Relaxed crystal structures

TiVAlN (P-3m1), relaxed in r2SCAN:
{"group": "P-3m1", "cell": {"a": 2.918, "c": 13.31}, "sites": [["Ti", "2d", "1/3", "2/3", 0.0893], ["V", "2d", "1/3", "2/3", 0.4187], ["Al", "2d", "1/3", "2/3", 0.7414], ["N", "1a", 0, 0, 0], ["N", "1b", 0, 0, 0.5]]}

TiVBN (Cmcm), relaxed in r2SCAN:
{"group": "Cmcm", "cell": {"a": 2.998, "b": 16.67, "c": 2.969}, "sites": [["V", "4c", 0, 0.0693, 0.25], ["Ti", "4c", 0, 0.319, 0.25], ["B", "4c", 0, 0.4681, 0.25], ["N", "4c", 0, 0.1899, 0.25]]}

TiCrBN (Cmcm), relaxed in r2SCAN:
{"group": "Cmcm", "cell": {"a": 2.941, "b": 16.395, "c": 2.936}, "sites": [["Cr", "4c", 0, 0.0676, 0.25], ["Ti", "4c", 0, 0.3201, 0.25], ["B", "4c", 0, 0.4687, 0.25], ["N", "4c", 0, 0.1885, 0.25]]}

TiBeBN (P-3m1), relaxed in r2SCAN:
{"group": "P-3m1", "cell": {"a": 2.959, "c": 8.399}, "sites": [["B", "2d", "1/3", "2/3", -0.0012], ["Ti", "2c", 0, 0, 0.1875], ["N", "2d", "1/3", "2/3", 0.3691], ["Be", "2d", "1/3", "2/3", 0.5817]]}

TiMnBN (Cmcm), relaxed in r2SCAN:
{"group": "Cmcm", "cell": {"a": 2.973, "b": 16.224, "c": 2.952}, "sites": [["Mn", "4c", 0, 0.0669, 0.25], ["Ti", "4c", 0, 0.3195, 0.25], ["B", "4c", 0, 0.4683, 0.25], ["N", "4c", 0, 0.1874, 0.25]]}

TiCrBeB (Pmmn), relaxed in r2SCAN:
{"group": "Pmmn", "origin": 1, "cell": {"a": 3.167, "b": 3.105, "c": 8.402}, "sites": [["Ti", "2a", 0, 0, 0.8965], ["B", "2a", 0, 0, 0.1919], ["Be", "2b", 0, 0.5, 0.677], ["Cr", "2b", 0, 0.5, 0.3946]]}

ScTiBN (Cmcm), relaxed in r2SCAN:
{"group": "Cmcm", "cell": {"a": 3.254, "b": 17.48, "c": 3.107}, "sites": [["Ti", "4c", 0, 0.0687, 0.25], ["Sc", "4c", 0, 0.3119, 0.25], ["B", "4c", 0, 0.4717, 0.25], ["N", "4c", 0, 0.185, 0.25]]}
